Relaxed structures: R-3m SrSn2As2(0001) on R-3m Sb2Te3(0001)

1 cell of SrSn2As2(0001) on 1 of Sb2Te3(0001), with [2-1-10] along [1-210]; the film is strained by +1.2% and +1.2% in the plane and −1.2% along its normal. The learned potential PET-MAD placed the film on the substrate, for up to three pairs of terminations. DFT then relaxed up to 6 Å on each side of the interface, with the rest of the substrate held and the rest of the film rigid, and the same atoms of each slab alone.

The interface (4 As, 6 Sb, 4 Sn, 2 Sr and 9 Te atoms), relaxed in r2SCAN+rVV10:
25
Lattice="4.2821 0 0 -2.141 3.7084 0 0 0 60.48" pbc="T T F"
Te 0.005 0 7.286
Sb 2.145 1.239 8.977
Te 0.002 2.474 10.95
Sb 0 0 12.917
Te 2.141 1.236 14.618
Te 0 2.472 17.647
Sb 0 0 19.348
Te 2.141 1.236 21.322
Sb 0 2.472 23.296
Te 0 0 24.997
Te 2.141 1.236 28.026
Sb 0 2.472 29.727
Te -2.135 3.702 31.709
Sb 2.143 1.231 33.683
Te -0.01 2.474 35.408
Sn 2.142 3.696 37.809
As 2.134 1.229 39.168
Sr -0.005 2.462 41.125
As 2.145 3.693 43.072
Sn 2.145 1.22 44.408
Sn 0.004 2.457 46.617
As 2.145 3.693 47.953
Sr 2.141 1.222 49.901
As 0 2.459 51.812
Sn 2.142 3.693 53.18

The strained slab of R-3m SrSn2As2(0001) alone (4 As, 4 Sn and 2 Sr atoms), relaxed in r2SCAN+rVV10:
10
Lattice="4.2821 0 0 -2.141 3.7084 0 0 0 28.8" pbc="T T F"
Sn 2.135 3.693 6.679
As 2.139 1.219 8.057
Sr -0.008 2.458 10.002
As 2.141 3.689 11.957
Sn 2.141 1.217 13.293
Sn 0 2.453 15.502
As 2.141 3.689 16.838
Sr 2.137 1.218 18.786
As -0.004 2.455 20.697
Sn 2.138 3.689 22.065
